Relaxed surfaces of CuPdPt (P3m1)

Miller indices refer to the conventional cell with roughly a = 2.7 Å, c = 6.5 Å. A slab's termination, or an adsorbate's site, needn't be the most stable one. Unless it was free, the lattice is the bulk crystal's, which may come from another functional.

A (0001) slab (2 Cu, 2 Pd and 2 Pt atoms), relaxed in RPBE with the first 3 atoms held:
6
Lattice="2.7665 0 0 -1.3832 2.3958 0 0 0 25.2761" pbc="T T F"
Pt 1.383 0.799 5.901
Cu 0 0 8.045
Pd 0 1.597 10.188
Pt 1.383 0.799 12.573
Cu 0 0 14.732
Pd 0 1.597 16.861

A (0001) slab with O added as an adsorbate (14 Cu, 1 O, 14 Pd and 14 Pt atoms), relaxed in RPBE with the first 21 atoms held:
43
Lattice="-1.3832 7.1875 0 -6.9162 2.3958 0 0 0 25.2761" pbc="T T F"
Pt -1.383 0.799 5.901
Pt -5.533 3.194 5.901
Pt -2.766 3.194 5.901
Pt -6.916 5.59 5.901
Pt -4.15 5.59 5.901
Pt -1.383 5.59 5.901
Pt -5.533 7.986 5.901
Cu 0 0 8.045
Cu -4.15 2.396 8.045
Cu -1.383 2.396 8.045
Cu -5.533 4.792 8.045
Cu -2.766 4.792 8.045
Cu -6.916 7.188 8.045
Cu -4.15 7.188 8.045
Pd -2.766 1.597 10.188
Pd -6.916 3.993 10.188
Pd -4.15 3.993 10.188
Pd -1.383 3.993 10.188
Pd -5.533 6.389 10.188
Pd -2.766 6.389 10.188
Pd -6.916 8.785 10.188
Pt -1.383 0.799 12.596
Pt -5.533 3.194 12.581
Pt -2.766 3.195 12.581
Pt -6.917 5.587 12.573
Pt -4.15 5.591 12.581
Pt -1.386 5.592 12.573
Pt -5.53 7.987 12.573
Cu -4.131 2.376 14.73
Cu -5.56 4.786 14.73
Cu -2.758 4.818 14.73
Cu -6.916 7.188 14.715
Cu -1.382 2.401 14.757
Cu -4.155 7.186 14.757
Cu -8.296 9.58 14.757
Pd -4.15 3.993 16.798
Pd -1.386 4.026 16.847
Pd -5.56 6.37 16.847
Pd -6.886 8.771 16.847
Pd -2.811 1.632 16.968
Pd -6.864 4.014 16.968
Pd -2.774 6.334 16.968
O -1.383 0.799 18.114

A (0001) slab with O added as an adsorbate (14 Cu, 1 O, 14 Pd and 14 Pt atoms), relaxed in RPBE with the first 21 atoms held:
43
Lattice="-1.3832 7.1875 0 -6.9162 2.3958 0 0 0 25.2761" pbc="T T F"
Pt -1.383 0.799 5.901
Pt -5.533 3.194 5.901
Pt -2.766 3.194 5.901
Pt -6.916 5.59 5.901
Pt -4.15 5.59 5.901
Pt -1.383 5.59 5.901
Pt -5.533 7.986 5.901
Cu 0 0 8.045
Cu -4.15 2.396 8.045
Cu -1.383 2.396 8.045
Cu -5.533 4.792 8.045
Cu -2.766 4.792 8.045
Cu -6.916 7.188 8.045
Cu -4.15 7.188 8.045
Pd -2.766 1.597 10.188
Pd -6.916 3.993 10.188
Pd -4.15 3.993 10.188
Pd -1.383 3.993 10.188
Pd -5.533 6.389 10.188
Pd -2.766 6.389 10.188
Pd -6.916 8.785 10.188
Pt -1.38 0.798 12.579
Pt -5.535 3.192 12.579
Pt -2.766 3.194 12.582
Pt -6.918 5.591 12.568
Pt -4.15 5.588 12.568
Pt -1.384 5.593 12.579
Pt -5.531 7.987 12.568
Cu 0 0 14.749
Cu -4.169 2.375 14.725
Cu -1.355 2.39 14.725
Cu -5.557 4.787 14.722
Cu -2.775 4.819 14.725
Cu -6.908 7.211 14.722
Cu -4.134 7.169 14.722
Pd -2.783 1.604 16.82
Pd -4.135 4.004 16.82
Pd -1.381 3.975 16.82
Pd -5.533 6.389 16.818
Pd -6.911 4.056 16.964
Pd -2.823 6.362 16.964
Pd -6.864 8.749 16.964
O 0 0 18.097

A (0001) slab with OH added as an adsorbate (14 Cu, 1 H, 1 O, 14 Pd and 14 Pt atoms), relaxed in RPBE with the first 21 atoms held:
44
Lattice="-1.3832 7.1875 0 -6.9162 2.3958 0 0 0 25.2761" pbc="T T F"
Pt -1.383 0.799 5.901
Pt -5.533 3.194 5.901
Pt -2.766 3.194 5.901
Pt -6.916 5.59 5.901
Pt -4.15 5.59 5.901
Pt -1.383 5.59 5.901
Pt -5.533 7.986 5.901
Cu 0 0 8.045
Cu -4.15 2.396 8.045
Cu -1.383 2.396 8.045
Cu -5.533 4.792 8.045
Cu -2.766 4.792 8.045
Cu -6.916 7.188 8.045
Cu -4.15 7.188 8.045
Pd -2.766 1.597 10.188
Pd -6.916 3.993 10.188
Pd -4.15 3.993 10.188
Pd -1.383 3.993 10.188
Pd -5.533 6.389 10.188
Pd -2.766 6.389 10.188
Pd -6.916 8.785 10.188
Pt -1.379 0.8 12.577
Pt -5.536 3.193 12.578
Pt -2.775 3.197 12.579
Pt -6.919 5.596 12.565
Pt -4.147 5.595 12.562
Pt -1.382 5.589 12.579
Pt -5.527 7.988 12.583
Cu -4.191 2.384 14.749
Cu -1.39 2.412 14.706
Cu -5.531 4.806 14.707
Cu -2.786 4.822 14.733
Cu -6.896 7.218 14.733
Cu -4.104 7.166 14.745
Cu -1.383 7.167 14.756
Pd -2.786 1.631 16.822
Pd -6.92 4.046 16.816
Pd -4.148 4.024 16.843
Pd -1.375 3.986 16.809
Pd -5.514 6.405 16.83
Pd -2.781 6.426 16.961
Pd -6.899 8.82 16.964
O -1.382 6.239 18.617
H -1.383 7.098 19.079

A (0001) slab with OH added as an adsorbate (14 Cu, 1 H, 1 O, 14 Pd and 14 Pt atoms), relaxed in RPBE with the first 21 atoms held:
44
Lattice="-1.3832 7.1875 0 -6.9162 2.3958 0 0 0 25.2761" pbc="T T F"
Pt -1.383 0.799 5.901
Pt -5.533 3.194 5.901
Pt -2.766 3.194 5.901
Pt -6.916 5.59 5.901
Pt -4.15 5.59 5.901
Pt -1.383 5.59 5.901
Pt -5.533 7.986 5.901
Cu 0 0 8.045
Cu -4.15 2.396 8.045
Cu -1.383 2.396 8.045
Cu -5.533 4.792 8.045
Cu -2.766 4.792 8.045
Cu -6.916 7.188 8.045
Cu -4.15 7.188 8.045
Pd -2.766 1.597 10.188
Pd -6.916 3.993 10.188
Pd -4.15 3.993 10.188
Pd -1.383 3.993 10.188
Pd -5.533 6.389 10.188
Pd -2.766 6.389 10.188
Pd -6.916 8.785 10.188
Pt -1.383 0.799 12.584
Pt -5.53 3.191 12.583
Pt -2.765 3.199 12.583
Pt -6.917 5.586 12.566
Pt -4.154 5.59 12.583
Pt -1.386 5.593 12.566
Pt -5.529 7.987 12.566
Cu -0.004 0.004 14.744
Cu -4.119 2.366 14.732
Cu -1.385 2.39 14.744
Cu -5.575 4.78 14.732
Cu -2.756 4.834 14.732
Cu -6.916 7.188 14.705
Cu -4.144 7.189 14.744
Pd -4.15 3.993 16.799
Pd -1.377 3.999 16.831
Pd -5.541 6.392 16.831
Pd -6.915 8.776 16.831
Pd -2.82 1.623 16.914
Pd -6.867 4.027 16.914
Pd -2.762 6.329 16.914
O -1.383 0.799 18.389
H -1.383 0.799 19.359

A (0001) slab with OH added as an adsorbate (14 Cu, 1 H, 1 O, 14 Pd and 14 Pt atoms), relaxed in RPBE with the first 21 atoms held:
44
Lattice="-1.3832 7.1875 0 -6.9162 2.3958 0 0 0 25.2761" pbc="T T F"
Pd -2.766 1.597 5.899
Pd -6.916 3.993 5.899
Pd -4.15 3.993 5.899
Pd -1.383 3.993 5.899
Pd -5.533 6.389 5.899
Pd -2.766 6.389 5.899
Pd -6.916 8.785 5.899
Cu 0 0 8.028
Cu -4.15 2.396 8.028
Cu -1.383 2.396 8.028
Cu -5.533 4.792 8.028
Cu -2.766 4.792 8.028
Cu -6.916 7.188 8.028
Cu -4.15 7.188 8.028
Pt -1.383 0.799 10.188
Pt -5.533 3.194 10.188
Pt -2.766 3.194 10.188
Pt -6.916 5.59 10.188
Pt -4.15 5.59 10.188
Pt -1.383 5.59 10.188
Pt -5.533 7.986 10.188
Pd -2.778 1.6 12.576
Pd -6.918 3.992 12.58
Pd -4.15 3.995 12.58
Pd -1.383 3.993 12.563
Pd -5.529 6.378 12.575
Pd -2.758 6.397 12.577
Pd -6.915 8.784 12.578
Cu -6.868 2.417 14.74
Cu -4.196 2.42 14.74
Cu -1.392 2.393 14.697
Cu -5.537 4.742 14.738
Cu -2.763 4.796 14.695
Cu -6.91 7.178 14.696
Cu -4.15 7.184 14.692
Pt -1.399 0.779 16.826
Pt -2.757 3.199 16.827
Pt -6.937 5.593 16.837
Pt -4.153 5.601 16.831
Pt -1.38 5.564 16.825
Pt -5.516 7.971 16.83
Pt -5.537 3.188 17.034
O -5.538 3.169 19.036
H -5.722 4.084 19.322
